Relaxed structures from a DFT study of the bcc Mo(001) / 3.4 O atoms per nm² / bcc Mo(001) junction

They can include metastable forms and reference structures, such as a clean host or a free molecule. Learned potentials proposed many of the starting structures, and made any amorphous part.

The stack (Mo83O2), relaxed in r2SCAN under constraints:
85
Lattice="7.0454 0 0 2.8182 8.4545 0 0 0 34" pbc="T T F"
Mo 4.932 0.705 6.5
Mo 0.705 2.114 6.5
Mo 3.523 3.523 6.5
Mo 6.341 4.932 6.5
Mo 2.114 6.341 6.5
Mo 4.932 7.75 6.5
Mo 0 0 8.075
Mo 2.818 1.409 8.075
Mo 5.636 2.818 8.075
Mo 1.409 4.227 8.075
Mo 4.227 5.636 8.075
Mo 7.045 7.045 8.075
Mo 4.932 0.705 9.651
Mo 0.705 2.114 9.651
Mo 3.523 3.523 9.651
Mo 6.341 4.932 9.651
Mo 2.114 6.341 9.651
Mo 4.932 7.75 9.651
Mo 0.006 0.002 11.22
Mo 2.811 1.408 11.22
Mo 5.634 2.821 11.214
Mo 8.452 4.225 11.211
Mo 4.23 5.64 11.211
Mo 7.047 7.044 11.214
Mo 4.931 0.706 12.744
Mo 0.718 2.117 12.803
Mo 3.534 3.514 12.801
Mo 6.34 4.933 12.805
Mo 9.146 6.352 12.801
Mo 4.917 7.748 12.803
Mo 8.449 4.231 14.338
Mo 4.23 5.636 14.338
Mo 6.977 0.01 14.374
Mo 2.885 1.403 14.375
Mo 5.611 2.775 14.383
Mo 7.069 7.092 14.383
O 3.769 0.116 15.932
O 6.092 1.297 15.932
Mo 0.868 2.184 15.932
Mo 3.536 3.589 15.93
Mo 6.339 4.934 15.931
Mo 2.098 6.279 15.93
Mo 4.766 7.684 15.932
Mo 6.975 0.01 17.465
Mo 2.884 1.403 17.465
Mo 5.612 2.774 17.459
Mo 8.447 4.234 17.51
Mo 4.23 5.634 17.51
Mo 7.065 7.094 17.459
Mo 4.929 0.707 19.13
Mo 0.719 2.119 19.069
Mo 3.533 3.514 19.069
Mo 6.338 4.934 19.063
Mo 9.143 6.354 19.069
Mo 4.912 7.749 19.069
Mo 0.003 0.004 20.627
Mo 2.809 1.411 20.627
Mo 5.632 2.824 20.631
Mo 8.45 4.228 20.636
Mo 4.225 5.641 20.636
Mo 7.043 7.045 20.631
Mo 4.928 0.707 22.217
Mo 7.747 2.119 22.212
Mo 3.52 3.527 22.213
Mo 6.337 4.935 22.208
Mo 9.154 6.342 22.213
Mo 4.927 7.75 22.212
Mo 7.041 0.003 23.783
Mo 2.814 1.412 23.783
Mo 5.632 2.821 23.783
Mo 8.45 4.23 23.783
Mo 4.223 5.639 23.783
Mo 7.041 7.048 23.783
Mo 4.927 0.708 25.358
Mo 7.745 2.117 25.358
Mo 3.518 3.526 25.358
Mo 6.336 4.935 25.358
Mo 9.154 6.344 25.358
Mo 4.927 7.753 25.358
Mo 7.041 0.003 26.934
Mo 2.814 1.412 26.934
Mo 5.632 2.821 26.934
Mo 8.45 4.23 26.934
Mo 4.223 5.639 26.934
Mo 7.041 7.048 26.934

The stack (Mo83O2), relaxed in r2SCAN under constraints:
85
Lattice="7.0454 0 0 2.8182 8.4545 0 0 0 34" pbc="T T F"
Mo 4.932 0.705 6.5
Mo 0.705 2.114 6.5
Mo 3.523 3.523 6.5
Mo 6.341 4.932 6.5
Mo 2.114 6.341 6.5
Mo 4.932 7.75 6.5
Mo 0 0 8.075
Mo 2.818 1.409 8.075
Mo 5.636 2.818 8.075
Mo 1.409 4.227 8.075
Mo 4.227 5.636 8.075
Mo 7.045 7.045 8.075
Mo 4.932 0.705 9.651
Mo 0.705 2.114 9.651
Mo 3.523 3.523 9.651
Mo 6.341 4.932 9.651
Mo 2.114 6.341 9.651
Mo 4.932 7.75 9.651
Mo 7.045 0 11.223
Mo 2.817 1.407 11.22
Mo 5.635 2.817 11.224
Mo 8.454 4.228 11.22
Mo 4.227 5.638 11.224
Mo 7.045 7.048 11.22
Mo 4.932 0.707 12.799
Mo 7.746 2.108 12.804
Mo 3.528 3.522 12.805
Mo 6.333 4.934 12.805
Mo 9.161 6.348 12.804
Mo 4.929 7.749 12.799
Mo 8.453 4.228 14.302
Mo 7.044 0.001 14.361
Mo 2.816 1.411 14.356
Mo 5.642 2.835 14.374
Mo 4.218 5.622 14.374
Mo 7.045 7.046 14.356
Mo 4.947 0.711 15.925
Mo 4.912 7.747 15.925
Mo 7.756 2.178 15.976
Mo 3.473 3.561 15.975
Mo 6.386 4.896 15.975
Mo 2.103 6.28 15.976
Mo 7.043 0.002 17.502
Mo 2.867 1.298 17.5
Mo 5.577 2.799 17.504
O 1.964 3.102 17.498
O 7.894 5.357 17.498
Mo 4.281 5.659 17.504
Mo 6.991 7.161 17.5
Mo 7.753 2.173 19.048
Mo 2.104 6.286 19.048
Mo 4.941 0.71 19.094
Mo 3.472 3.563 19.051
Mo 6.384 4.896 19.051
Mo 4.916 7.749 19.094
Mo 7.042 0.003 20.634
Mo 2.812 1.414 20.641
Mo 5.637 2.834 20.62
Mo 4.219 5.626 20.62
Mo 7.044 7.046 20.641
Mo 8.451 4.23 20.692
Mo 4.929 0.709 22.219
Mo 7.744 2.111 22.216
Mo 3.526 3.525 22.214
Mo 6.33 4.935 22.214
Mo 9.157 6.349 22.216
Mo 4.926 7.752 22.219
Mo 7.041 0.003 23.782
Mo 2.814 1.412 23.782
Mo 5.632 2.821 23.782
Mo 8.45 4.231 23.782
Mo 4.223 5.64 23.782
Mo 7.041 7.049 23.782
Mo 4.927 0.708 25.357
Mo 7.745 2.117 25.357
Mo 3.518 3.526 25.357
Mo 6.336 4.935 25.357
Mo 9.154 6.344 25.357
Mo 4.927 7.753 25.357
Mo 7.041 0.003 26.933
Mo 2.814 1.412 26.933
Mo 5.632 2.821 26.933
Mo 8.45 4.231 26.933
Mo 4.223 5.64 26.933
Mo 7.041 7.049 26.933

The stack (Mo83O2), relaxed in r2SCAN under constraints:
85
Lattice="7.0454 0 0 2.8182 8.4545 0 0 0 34" pbc="T T F"
Mo 4.932 0.705 6.5
Mo 0.705 2.114 6.5
Mo 3.523 3.523 6.5
Mo 6.341 4.932 6.5
Mo 2.114 6.341 6.5
Mo 4.932 7.75 6.5
Mo 0 0 8.075
Mo 2.818 1.409 8.075
Mo 5.636 2.818 8.075
Mo 1.409 4.227 8.075
Mo 4.227 5.636 8.075
Mo 7.045 7.045 8.075
Mo 4.932 0.705 9.651
Mo 0.705 2.114 9.651
Mo 3.523 3.523 9.651
Mo 6.341 4.932 9.651
Mo 2.114 6.341 9.651
Mo 4.932 7.75 9.651
Mo 2.807 1.414 11.231
Mo 5.638 2.829 11.224
Mo 1.41 4.228 11.233
Mo 4.225 5.636 11.233
Mo 7.042 7.035 11.224
Mo 2.828 8.451 11.231
Mo 4.931 0.705 12.656
Mo 0.71 2.112 12.836
Mo 3.527 3.521 12.82
Mo 6.34 4.932 12.844
Mo 9.153 6.344 12.82
Mo 4.924 7.753 12.836
Mo 7.009 0.014 14.43
Mo 2.852 1.398 14.43
Mo 5.616 2.778 14.438
Mo 8.442 4.23 14.381
Mo 4.236 5.636 14.381
Mo 7.062 7.088 14.438
O 4.93 0.706 14.68
Mo 0.772 2.133 15.984
Mo 3.502 3.573 15.984
Mo 6.338 4.933 15.979
Mo 2.13 6.294 15.984
Mo 4.859 7.734 15.984
O 4.929 0.706 17.293
Mo 7.001 0.017 17.518
Mo 2.856 1.396 17.518
Mo 5.613 2.773 17.512
Mo 7.062 7.095 17.512
Mo 8.442 4.23 17.573
Mo 4.234 5.638 17.573
Mo 0.711 2.115 19.141
Mo 6.337 4.934 19.12
Mo 4.918 7.754 19.141
Mo 3.524 3.526 19.157
Mo 9.15 6.343 19.157
Mo 4.928 0.707 19.326
Mo 0.007 0 20.725
Mo 2.803 1.415 20.725
Mo 5.635 2.831 20.733
Mo 8.451 4.23 20.715
Mo 4.222 5.639 20.715
Mo 7.038 7.038 20.733
Mo 4.927 0.708 22.348
Mo 7.743 2.119 22.309
Mo 3.518 3.528 22.309
Mo 6.336 4.935 22.302
Mo 9.154 6.342 22.309
Mo 4.929 7.751 22.309
Mo 7.04 0.004 23.883
Mo 2.813 1.413 23.883
Mo 5.631 2.822 23.883
Mo 8.449 4.231 23.883
Mo 4.222 5.64 23.883
Mo 7.04 7.049 23.883
Mo 4.926 0.708 25.458
Mo 7.745 2.117 25.458
Mo 3.517 3.526 25.458
Mo 6.336 4.935 25.458
Mo 9.154 6.344 25.458
Mo 4.926 7.753 25.458
Mo 7.04 0.004 27.034
Mo 2.813 1.413 27.034
Mo 5.631 2.822 27.034
Mo 8.449 4.231 27.034
Mo 4.222 5.64 27.034
Mo 7.04 7.049 27.034

The stack (Mo84O2), relaxed in r2SCAN under constraints:
86
Lattice="7.0454 0 0 2.8182 8.4545 0 0 0 34" pbc="T T F"
Mo 4.932 0.705 6.5
Mo 0.705 2.114 6.5
Mo 3.523 3.523 6.5
Mo 6.341 4.932 6.5
Mo 2.114 6.341 6.5
Mo 4.932 7.75 6.5
Mo 0 0 8.075
Mo 2.818 1.409 8.075
Mo 5.636 2.818 8.075
Mo 1.409 4.227 8.075
Mo 4.227 5.636 8.075
Mo 7.045 7.045 8.075
Mo 4.932 0.705 9.651
Mo 0.705 2.114 9.651
Mo 3.523 3.523 9.651
Mo 6.341 4.932 9.651
Mo 2.114 6.341 9.651
Mo 4.932 7.75 9.651
Mo 2.812 1.415 11.181
Mo 5.631 2.821 11.226
Mo 8.451 4.224 11.235
Mo 4.229 5.638 11.232
Mo 7.049 7.042 11.231
Mo 2.824 8.449 11.16
Mo 4.931 0.702 12.796
Mo 7.739 2.127 12.808
Mo 3.517 3.534 12.812
Mo 2.11 6.328 12.804
Mo 4.949 7.735 12.802
Mo 6.337 4.937 12.852
Mo 9.843 8.406 14.127
Mo 2.835 1.427 14.201
Mo 5.597 2.861 14.406
Mo 7.045 7.04 14.44
Mo 8.451 4.252 14.452
Mo 4.219 5.628 14.454
O 6.968 0.323 16.068
Mo 4.986 0.754 16.073
O 2.239 1.148 16.065
Mo 7.613 2.286 16.072
Mo 3.554 3.568 16.079
Mo 6.336 4.927 16.068
Mo 9.122 6.298 16.078
Mo 5.034 7.577 16.088
Mo 5.598 2.857 17.72
Mo 8.453 4.251 17.677
Mo 4.219 5.623 17.674
Mo 7.047 7.038 17.68
Mo 2.84 1.423 17.925
Mo 2.804 8.397 18.003
Mo 7.738 2.128 19.335
Mo 3.52 3.531 19.343
Mo 6.336 4.936 19.298
Mo 2.11 6.325 19.35
Mo 4.95 7.733 19.349
Mo 4.933 0.7 19.35
Mo 2.815 1.41 20.95
Mo 5.634 2.819 20.904
Mo 1.408 4.22 20.898
Mo 4.228 5.633 20.9
Mo 7.049 7.04 20.901
Mo 2.827 8.45 20.973
Mo 4.933 0.704 22.498
Mo 0.71 2.118 22.498
Mo 3.527 3.525 22.5
Mo 6.344 4.928 22.495
Mo 2.112 6.333 22.5
Mo 4.932 7.742 22.502
Mo 2.819 1.406 24.07
Mo 5.637 2.816 24.07
Mo 1.41 4.225 24.07
Mo 4.228 5.634 24.07
Mo 7.046 7.043 24.07
Mo 2.819 8.452 24.07
Mo 4.932 0.702 25.645
Mo 0.705 2.111 25.645
Mo 3.523 3.52 25.645
Mo 6.341 4.929 25.645
Mo 2.114 6.338 25.645
Mo 4.932 7.747 25.645
Mo 2.819 1.406 27.22
Mo 5.637 2.816 27.22
Mo 1.41 4.225 27.22
Mo 4.228 5.634 27.22
Mo 7.046 7.043 27.22
Mo 2.819 8.452 27.22

The stack (Mo84O2), relaxed in r2SCAN under constraints:
86
Lattice="7.0454 0 0 2.8182 8.4545 0 0 0 34" pbc="T T F"
Mo 4.932 0.705 6.5
Mo 0.705 2.114 6.5
Mo 3.523 3.523 6.5
Mo 6.341 4.932 6.5
Mo 2.114 6.341 6.5
Mo 4.932 7.75 6.5
Mo 0 0 8.075
Mo 2.818 1.409 8.075
Mo 5.636 2.818 8.075
Mo 1.409 4.227 8.075
Mo 4.227 5.636 8.075
Mo 7.045 7.045 8.075
Mo 4.932 0.705 9.651
Mo 0.705 2.114 9.651
Mo 3.523 3.523 9.651
Mo 6.341 4.932 9.651
Mo 2.114 6.341 9.651
Mo 4.932 7.75 9.651
Mo 0.004 0.006 11.16
Mo 2.814 1.416 11.228
Mo 5.635 2.82 11.227
Mo 8.449 4.219 11.228
Mo 4.229 5.636 11.225
Mo 7.049 7.05 11.227
Mo 2.116 6.336 12.725
Mo 4.917 0.713 12.817
Mo 7.744 2.111 12.816
Mo 3.523 3.522 12.838
Mo 6.341 4.931 12.835
Mo 4.941 7.752 12.812
Mo 9.856 8.442 14.131
Mo 2.839 1.448 14.433
Mo 5.64 2.864 14.421
Mo 8.452 4.227 14.404
Mo 4.252 5.643 14.398
Mo 7.025 7.07 14.412
Mo 2.085 6.237 15.692
O 7.095 0.2 16.102
Mo 4.929 0.798 16.059
Mo 7.758 2.188 16.12
Mo 3.536 3.561 16.068
Mo 6.334 4.974 16.073
Mo 4.995 7.801 16.071
O 9.261 6.709 17.627
Mo 2.869 1.499 17.697
Mo 5.635 2.923 17.705
Mo 8.465 4.268 17.651
Mo 4.26 5.713 17.663
Mo 7.061 7.145 17.65
Mo 7.103 0.181 18.064
Mo 3.544 3.632 19.311
Mo 6.364 5.044 19.299
Mo 5 7.862 19.346
Mo 4.945 0.837 19.365
Mo 7.793 2.272 19.356
Mo 2.144 6.435 19.603
Mo 2.85 1.529 20.921
Mo 5.661 2.944 20.913
Mo 8.48 4.323 20.939
Mo 4.267 5.744 20.927
Mo 7.074 7.155 20.936
Mo 7.075 0.124 21.022
Mo 4.962 0.825 22.526
Mo 7.784 2.237 22.529
Mo 3.553 3.638 22.519
Mo 6.375 5.043 22.517
Mo 4.961 7.866 22.522
Mo 9.189 6.455 22.582
Mo 7.076 0.115 24.097
Mo 2.849 1.525 24.097
Mo 5.667 2.934 24.097
Mo 8.485 4.343 24.097
Mo 4.258 5.752 24.097
Mo 7.076 7.161 24.097
Mo 4.963 0.82 25.673
Mo 7.781 2.229 25.673
Mo 3.553 3.638 25.673
Mo 6.372 5.047 25.673
Mo 9.19 6.456 25.673
Mo 4.963 7.865 25.673
Mo 7.076 0.115 27.248
Mo 2.849 1.525 27.248
Mo 5.667 2.934 27.248
Mo 8.485 4.343 27.248
Mo 4.258 5.752 27.248
Mo 7.076 7.161 27.248

The stack (Mo84O2), relaxed in r2SCAN under constraints:
86
Lattice="7.0454 0 0 2.8182 8.4545 0 0 0 34" pbc="T T F"
Mo 4.932 0.705 6.5
Mo 0.705 2.114 6.5
Mo 3.523 3.523 6.5
Mo 6.341 4.932 6.5
Mo 2.114 6.341 6.5
Mo 4.932 7.75 6.5
Mo 0 0 8.075
Mo 2.818 1.409 8.075
Mo 5.636 2.818 8.075
Mo 1.409 4.227 8.075
Mo 4.227 5.636 8.075
Mo 7.045 7.045 8.075
Mo 4.932 0.705 9.651
Mo 0.705 2.114 9.651
Mo 3.523 3.523 9.651
Mo 6.341 4.932 9.651
Mo 2.114 6.341 9.651
Mo 4.932 7.75 9.651
Mo 0.003 0.001 11.231
Mo 2.819 1.405 11.169
Mo 5.635 2.82 11.232
Mo 1.409 4.227 11.229
Mo 4.224 5.633 11.169
Mo 7.044 7.047 11.23
Mo 4.95 0.707 12.823
Mo 7.741 2.122 12.836
Mo 3.52 3.519 12.78
Mo 6.352 4.935 12.832
Mo 9.147 6.353 12.822
Mo 4.931 7.745 12.782
Mo 2.825 1.381 14.147
Mo 4.207 5.617 14.146
Mo 7.031 0.013 14.443
Mo 5.639 2.823 14.443
Mo 8.442 4.256 14.428
Mo 7.074 7.062 14.441
Mo 4.996 0.711 16.094
O 2.728 1.689 16.09
Mo 7.717 2.166 16.09
Mo 3.503 3.532 16.095
Mo 6.366 4.943 16.09
O 4.412 5.854 16.09
Mo 9.129 6.358 16.091
Mo 4.953 7.776 16.096
Mo 7.033 0.015 17.708
Mo 5.64 2.825 17.713
Mo 8.444 4.26 17.726
Mo 7.074 7.066 17.711
Mo 2.828 1.379 18.026
Mo 4.206 5.616 18.027
Mo 4.951 0.707 19.369
Mo 7.741 2.123 19.351
Mo 3.52 3.52 19.41
Mo 6.353 4.935 19.355
Mo 9.146 6.354 19.368
Mo 4.932 7.745 19.411
Mo 0.003 0 20.935
Mo 5.636 2.819 20.935
Mo 1.409 4.226 20.938
Mo 7.045 7.046 20.937
Mo 2.819 1.407 21.002
Mo 4.225 5.633 21.003
Mo 4.933 0.704 22.537
Mo 7.749 2.115 22.534
Mo 3.524 3.524 22.543
Mo 6.343 4.932 22.534
Mo 2.114 6.342 22.536
Mo 4.932 7.751 22.543
Mo 0 -0.001 24.108
Mo 2.818 1.408 24.108
Mo 5.636 2.817 24.108
Mo 1.409 4.227 24.108
Mo 4.227 5.636 24.108
Mo 7.045 7.045 24.108
Mo 4.932 0.704 25.684
Mo 0.705 2.113 25.684
Mo 3.523 3.522 25.684
Mo 6.341 4.931 25.684
Mo 2.114 6.34 25.684
Mo 4.932 7.749 25.684
Mo 0 -0.001 27.259
Mo 2.818 1.408 27.259
Mo 5.636 2.817 27.259
Mo 1.409 4.227 27.259
Mo 4.227 5.636 27.259
Mo 7.045 7.045 27.259

The stack (Mo84O2), relaxed in r2SCAN under constraints:
86
Lattice="7.0454 0 0 2.8182 8.4545 0 0 0 34" pbc="T T F"
Mo 4.932 0.705 6.5
Mo 0.705 2.114 6.5
Mo 3.523 3.523 6.5
Mo 6.341 4.932 6.5
Mo 2.114 6.341 6.5
Mo 4.932 7.75 6.5
Mo 0 0 8.075
Mo 2.818 1.409 8.075
Mo 5.636 2.818 8.075
Mo 1.409 4.227 8.075
Mo 4.227 5.636 8.075
Mo 7.045 7.045 8.075
Mo 4.932 0.705 9.651
Mo 0.705 2.114 9.651
Mo 3.523 3.523 9.651
Mo 6.341 4.932 9.651
Mo 2.114 6.341 9.651
Mo 4.932 7.75 9.651
Mo 0.004 -0.001 11.219
Mo 2.824 1.406 11.226
Mo 5.641 2.816 11.215
Mo 1.412 4.231 11.168
Mo 4.221 5.645 11.214
Mo 7.046 7.051 11.225
Mo 4.925 0.697 12.826
Mo 0.721 2.083 12.762
Mo 3.542 3.513 12.797
Mo 6.321 4.958 12.767
Mo 9.164 6.364 12.805
Mo 4.934 7.748 12.835
Mo 1.44 4.246 14.148
Mo 7.038 0.014 14.424
Mo 2.824 1.397 14.402
Mo 5.61 2.784 14.357
Mo 4.254 5.67 14.379
Mo 7.05 7.061 14.406
O 7.11 3.555 15.457
O 2.069 4.533 16.028
Mo 4.936 7.75 16.037
Mo 4.921 0.691 16.051
Mo 3.658 3.377 16.061
Mo 6.154 5.116 16.135
Mo 9.135 6.496 16.057
Mo 0.759 1.871 16.15
Mo 2.82 1.372 17.682
Mo 5.623 2.781 17.746
Mo 4.228 5.67 17.713
Mo 7.031 7.058 17.677
Mo 2.811 8.434 17.692
Mo 8.436 4.207 17.887
Mo 4.925 0.697 19.283
Mo 0.7 2.093 19.31
Mo 3.518 3.506 19.278
Mo 6.316 4.919 19.295
Mo 9.139 6.329 19.298
Mo 4.924 7.736 19.28
Mo 2.807 1.399 20.854
Mo 5.628 2.805 20.863
Mo 8.44 4.212 20.901
Mo 4.209 5.623 20.862
Mo 7.034 7.03 20.851
Mo 9.851 8.44 20.861
Mo 4.918 0.688 22.446
Mo 7.734 2.096 22.449
Mo 3.51 3.508 22.442
Mo 6.329 4.92 22.443
Mo 9.149 6.33 22.448
Mo 4.919 7.737 22.445
Mo 2.806 1.396 24.015
Mo 5.624 2.805 24.015
Mo 8.443 4.214 24.015
Mo 4.215 5.623 24.015
Mo 7.034 7.032 24.015
Mo 9.852 8.441 24.015
Mo 4.92 0.691 25.59
Mo 7.738 2.1 25.59
Mo 3.511 3.51 25.59
Mo 6.329 4.919 25.59
Mo 9.147 6.328 25.59
Mo 4.92 7.737 25.59
Mo 2.806 1.396 27.166
Mo 5.624 2.805 27.166
Mo 8.443 4.214 27.166
Mo 4.215 5.623 27.166
Mo 7.034 7.032 27.166
Mo 9.852 8.441 27.166

The stack (Mo83O2), relaxed in r2SCAN under constraints:
85
Lattice="7.0454 0 0 2.8182 8.4545 0 0 0 34" pbc="T T F"
Mo 4.932 0.705 6.5
Mo 0.705 2.114 6.5
Mo 3.523 3.523 6.5
Mo 6.341 4.932 6.5
Mo 2.114 6.341 6.5
Mo 4.932 7.75 6.5
Mo 0 0 8.075
Mo 2.818 1.409 8.075
Mo 5.636 2.818 8.075
Mo 1.409 4.227 8.075
Mo 4.227 5.636 8.075
Mo 7.045 7.045 8.075
Mo 4.932 0.705 9.651
Mo 0.705 2.114 9.651
Mo 3.523 3.523 9.651
Mo 6.341 4.932 9.651
Mo 2.114 6.341 9.651
Mo 4.932 7.75 9.651
Mo 2.813 1.409 11.213
Mo 5.634 2.819 11.21
Mo 8.455 4.232 11.222
Mo 4.229 5.636 11.202
Mo 7.048 7.043 11.224
Mo 9.858 8.452 11.204
Mo 4.955 0.71 12.795
Mo 0.724 2.119 12.794
Mo 3.525 3.533 12.816
Mo 6.336 4.939 12.795
Mo 9.155 6.339 12.805
Mo 4.904 7.735 12.782
Mo 5.636 2.828 14.349
Mo 2.821 8.453 14.34
Mo 2.792 1.371 14.371
Mo 8.449 4.231 14.356
Mo 4.218 5.632 14.354
Mo 6.985 7.048 14.366
O 6.201 8.383 15.741
Mo 0.731 2.17 15.93
Mo 6.331 4.902 15.93
Mo 9.129 6.335 15.928
Mo 5.155 0.793 15.96
Mo 3.528 3.524 15.969
O 4.776 7.665 17.383
Mo 2.787 1.372 17.478
Mo 5.641 2.83 17.545
Mo 8.453 4.237 17.531
Mo 4.214 5.663 17.494
Mo 6.978 7.05 17.478
Mo 2.849 8.434 17.506
Mo 4.934 0.707 19.118
Mo 0.715 2.116 19.115
Mo 3.508 3.511 19.094
Mo 6.332 4.938 19.119
Mo 9.115 6.334 19.116
Mo 4.917 7.741 19.365
Mo 7.025 0.005 20.706
Mo 2.816 1.418 20.717
Mo 5.628 2.821 20.695
Mo 8.448 4.229 20.69
Mo 4.219 5.628 20.713
Mo 7.048 7.045 20.708
Mo 4.923 0.711 22.288
Mo 7.744 2.12 22.284
Mo 3.517 3.523 22.281
Mo 6.335 4.93 22.285
Mo 9.155 6.34 22.29
Mo 4.928 7.752 22.349
Mo 7.039 0.003 23.862
Mo 2.812 1.412 23.862
Mo 5.63 2.821 23.862
Mo 8.448 4.23 23.862
Mo 4.221 5.639 23.862
Mo 7.039 7.049 23.862
Mo 4.925 0.708 25.438
Mo 7.744 2.117 25.438
Mo 3.516 3.526 25.438
Mo 6.334 4.935 25.438
Mo 9.153 6.344 25.438
Mo 4.925 7.753 25.438
Mo 7.039 0.003 27.013
Mo 2.812 1.412 27.013
Mo 5.63 2.821 27.013
Mo 8.448 4.23 27.013
Mo 4.221 5.639 27.013
Mo 7.039 7.049 27.013

The stack (Mo84O2), relaxed in r2SCAN under constraints:
86
Lattice="7.0454 0 0 2.8182 8.4545 0 0 0 34" pbc="T T F"
Mo 4.932 0.705 6.5
Mo 0.705 2.114 6.5
Mo 3.523 3.523 6.5
Mo 6.341 4.932 6.5
Mo 2.114 6.341 6.5
Mo 4.932 7.75 6.5
Mo 0 0 8.075
Mo 2.818 1.409 8.075
Mo 5.636 2.818 8.075
Mo 1.409 4.227 8.075
Mo 4.227 5.636 8.075
Mo 7.045 7.045 8.075
Mo 4.932 0.705 9.651
Mo 0.705 2.114 9.651
Mo 3.523 3.523 9.651
Mo 6.341 4.932 9.651
Mo 2.114 6.341 9.651
Mo 4.932 7.75 9.651
Mo 1.416 4.23 11.148
Mo 2.815 1.404 11.218
Mo 5.64 2.816 11.222
Mo 4.226 5.644 11.229
Mo 7.04 7.047 11.221
Mo 9.86 8.453 11.225
Mo 4.933 0.716 12.825
Mo 0.706 2.105 12.793
Mo 3.536 3.517 12.799
Mo 6.312 4.926 12.818
Mo 9.138 6.34 12.764
Mo 4.948 7.765 12.819
Mo 1.433 4.2 14.104
Mo 7.017 0.037 14.371
Mo 2.824 1.413 14.413
Mo 5.606 2.803 14.402
Mo 4.199 5.643 14.394
Mo 7.044 7.046 14.38
O 3.372 7.167 15.793
Mo 4.976 0.718 16.047
Mo 0.709 2.102 16.059
Mo 3.585 3.473 16.068
O 8.07 4.214 16.053
Mo 6.174 4.937 16.052
Mo 8.865 6.091 16.131
Mo 5.181 7.835 16.095
Mo 2.826 8.412 17.631
Mo 2.844 1.39 17.678
Mo 5.632 2.755 17.668
Mo 4.24 5.557 17.748
Mo 7.057 7.024 17.724
Mo 1.448 4.15 17.989
Mo 4.956 0.668 19.273
Mo 0.712 2.034 19.305
Mo 3.549 3.472 19.321
Mo 6.329 4.881 19.299
Mo 2.121 6.305 19.331
Mo 4.947 7.713 19.276
Mo 2.836 8.4 20.848
Mo 2.833 1.352 20.859
Mo 5.658 2.762 20.867
Mo 1.432 4.179 20.935
Mo 4.241 5.595 20.869
Mo 7.062 6.998 20.861
Mo 4.95 0.654 22.448
Mo 4.949 7.703 22.448
Mo 0.717 2.057 22.452
Mo 3.538 3.468 22.456
Mo 6.354 4.882 22.455
Mo 2.132 6.295 22.461
Mo 2.834 1.359 24.023
Mo 5.652 2.768 24.023
Mo 1.425 4.177 24.023
Mo 4.243 5.586 24.023
Mo 7.061 6.995 24.023
Mo 2.834 8.404 24.023
Mo 4.948 0.654 25.598
Mo 0.721 2.063 25.598
Mo 3.539 3.472 25.598
Mo 6.357 4.881 25.598
Mo 2.13 6.29 25.598
Mo 4.948 7.699 25.598
Mo 2.834 1.359 27.173
Mo 5.652 2.768 27.173
Mo 1.425 4.177 27.173
Mo 4.243 5.586 27.173
Mo 7.061 6.995 27.173
Mo 2.834 8.404 27.173

The stack (Mo83O2), relaxed in r2SCAN under constraints:
85
Lattice="7.0454 0 0 2.8182 8.4545 0 0 0 34" pbc="T T F"
Mo 4.932 0.705 6.5
Mo 0.705 2.114 6.5
Mo 3.523 3.523 6.5
Mo 6.341 4.932 6.5
Mo 2.114 6.341 6.5
Mo 4.932 7.75 6.5
Mo 0 0 8.075
Mo 2.818 1.409 8.075
Mo 5.636 2.818 8.075
Mo 1.409 4.227 8.075
Mo 4.227 5.636 8.075
Mo 7.045 7.045 8.075
Mo 4.932 0.705 9.651
Mo 0.705 2.114 9.651
Mo 3.523 3.523 9.651
Mo 6.341 4.932 9.651
Mo 2.114 6.341 9.651
Mo 4.932 7.75 9.651
Mo 7.033 0 11.135
Mo 2.806 1.414 11.22
Mo 5.63 2.821 11.222
Mo 8.45 4.229 11.24
Mo 4.228 5.63 11.212
Mo 7.048 7.04 11.23
Mo 4.927 0.712 12.803
Mo 0.727 2.13 12.799
Mo 3.526 3.533 12.848
Mo 6.346 4.941 12.837
Mo 9.146 6.33 12.802
Mo 4.932 7.731 12.768
Mo 2.826 8.447 14.066
Mo 2.81 1.377 14.422
Mo 5.633 2.834 14.378
Mo 8.45 4.234 14.433
Mo 4.221 5.614 14.389
Mo 6.96 7.046 14.43
O 0.043 0.036 16.007
Mo 5.108 0.75 16.011
Mo 7.756 2.165 16.013
Mo 3.548 3.526 16.008
Mo 6.324 4.929 16.01
Mo 2.16 6.35 16.011
O 6.084 8.394 16.008
Mo 2.813 1.376 17.58
Mo 5.633 2.839 17.619
Mo 8.456 4.234 17.575
Mo 4.224 5.625 17.613
Mo 6.963 7.044 17.564
Mo 2.832 8.445 17.944
Mo 4.93 0.715 19.222
Mo 0.729 2.132 19.224
Mo 3.523 3.531 19.177
Mo 6.345 4.942 19.193
Mo 9.144 6.328 19.225
Mo 4.931 7.73 19.26
Mo 2.807 1.415 20.786
Mo 5.633 2.822 20.78
Mo 8.451 4.232 20.771
Mo 4.228 5.63 20.793
Mo 7.047 7.043 20.775
Mo 7.034 0.001 20.875
Mo 4.932 0.709 22.372
Mo 7.753 2.125 22.373
Mo 3.524 3.524 22.362
Mo 6.34 4.933 22.369
Mo 9.156 6.335 22.373
Mo 4.932 7.751 22.38
Mo 7.042 0.003 23.947
Mo 2.814 1.412 23.947
Mo 5.633 2.821 23.947
Mo 8.451 4.23 23.947
Mo 4.224 5.639 23.947
Mo 7.042 7.048 23.947
Mo 4.928 0.707 25.522
Mo 7.746 2.116 25.522
Mo 3.519 3.525 25.522
Mo 6.337 4.934 25.522
Mo 9.155 6.343 25.522
Mo 4.928 7.753 25.522
Mo 7.042 0.003 27.097
Mo 2.814 1.412 27.097
Mo 5.633 2.821 27.097
Mo 8.451 4.23 27.097
Mo 4.224 5.639 27.097
Mo 7.042 7.048 27.097
